Relaxed structures: InAs/In0.75Al0.25As0.6875P0.3125 on In0.75Al0.25As(001)

Each layer is strained to the substrate's lattice, and an alloy is one quasirandom cell.

Bulk In0.75Al0.25As0.6875P0.3125, strained in its (001) plane (4 Al, 11 As, 12 In and 5 P atoms), relaxed in r2SCAN+rVV10:
32
Lattice="8.4584 0 0 0 8.4584 0 0 0 11.6692" pbc="T T T"
Al 4.253 8.444 0.616
In 8.44 0.017 0.653
In 0.031 4.208 0.692
In 4.211 4.243 0.665
As 6.224 0.007 2.084
P 2.139 4.229 2.146
As 2.237 8.452 2.06
As 6.332 4.222 2.173
In 2.188 2.14 3.634
In 2.179 6.315 3.616
In 6.282 2.093 3.668
In 6.285 6.365 3.651
As -0.001 2.125 5.108
As 0.006 6.338 5.075
As 4.243 2.131 5.316
As 4.228 6.332 5.286
Al 4.244 8.45 6.6
In 8.437 8.444 6.601
Al 4.287 4.245 6.656
In 8.388 4.251 6.654
As 2.215 0.009 7.966
As 2.222 4.221 7.996
P 6.214 4.326 8.091
As 6.235 8.365 8.062
In 2.164 2.099 9.529
In 6.29 2.144 9.5
Al 6.242 6.312 9.471
In 2.202 6.36 9.496
As 8.353 6.327 10.796
P 8.456 2.127 10.883
P 4.333 6.43 10.939
P 4.233 2.023 11.023

A superlattice of the two layers (5 Al, 42 As, 43 In and 6 P atoms), relaxed in r2SCAN:
96
Lattice="8.4584 0 0 0 8.4584 0 0 0 36.1238" pbc="T T T"
In 0.018 0.001 0.829
In 0.008 4.224 0.802
In 4.223 4.23 0.854
In 4.213 8.453 0.853
As 6.352 0 2.365
As 2.101 4.229 2.381
As 6.359 4.227 2.366
As 2.109 8.457 2.399
In 2.11 2.118 3.927
In 6.35 2.113 3.913
In 2.109 6.339 3.929
In 6.351 6.343 3.912
As 4.234 2.115 5.458
As 8.455 2.114 5.469
As 4.235 6.342 5.457
As 8.455 6.343 5.47
In 0 0 7.011
In 4.231 -0.001 7.003
In 4.232 4.229 7.002
In 8.458 4.228 7.009
As 2.117 4.229 8.547
As 6.343 4.229 8.548
As 2.117 0 8.551
As 6.344 0 8.552
In 2.115 2.117 10.094
In 6.346 2.117 10.092
In 2.115 6.341 10.092
In 6.346 6.341 10.091
As -0.001 2.124 11.64
As 4.232 2.117 11.634
As -0.001 6.335 11.639
As 4.232 6.341 11.631
In 8.454 0 13.168
In 0 4.23 13.202
In 4.232 4.23 13.178
In 4.236 8.457 13.168
As 2.115 -0.001 14.694
As 2.13 4.231 14.735
As 6.33 4.231 14.743
As 6.346 8.457 14.719
In 2.135 2.096 16.252
In 6.326 2.105 16.274
In 2.13 6.364 16.257
In 6.33 6.354 16.281
As 4.219 2.019 17.841
As 0.013 2.124 17.776
As 0.014 6.335 17.788
As 4.217 6.444 17.845
In 0.01 0.006 19.305
Al 4.218 0.004 19.26
In 0.054 4.224 19.335
In 4.187 4.229 19.278
As 2.239 0.013 20.733
As 6.22 0.006 20.69
P 2.147 4.22 20.8
As 6.324 4.228 20.774
In 2.186 2.148 22.291
In 6.283 2.097 22.274
In 2.187 6.313 22.25
In 6.276 6.366 22.263
As 8.445 2.129 23.732
As 0 6.341 23.686
As 4.257 2.134 23.938
As 4.233 6.334 23.909
In 8.432 8.443 25.212
Al 4.248 8.453 25.211
Al 4.291 4.246 25.267
In 8.382 4.258 25.265
As 2.217 0.011 26.567
As 2.222 4.221 26.594
P 6.211 4.326 26.696
As 6.232 8.364 26.668
In 2.168 2.1 28.125
In 6.285 2.143 28.094
Al 6.236 6.31 28.064
In 2.207 6.359 28.09
As 8.35 6.325 29.364
P 8.452 2.129 29.458
P 4.337 6.427 29.536
P 4.235 2.027 29.625
In 8.431 0.014 30.876
In 0.025 4.211 30.924
In 4.216 4.246 30.939
Al 4.259 8.44 30.872
As 6.239 0.002 32.334
As 2.218 8.44 32.269
P 2.117 4.237 32.383
As 6.353 4.222 32.437
In 2.144 2.122 33.823
In 2.131 6.327 33.843
In 6.321 2.084 33.919
In 6.331 6.369 33.91
As 0.029 2.097 35.384
As 4.204 2.113 35.442
As 4.211 6.341 35.436
As 0.021 6.357 35.398
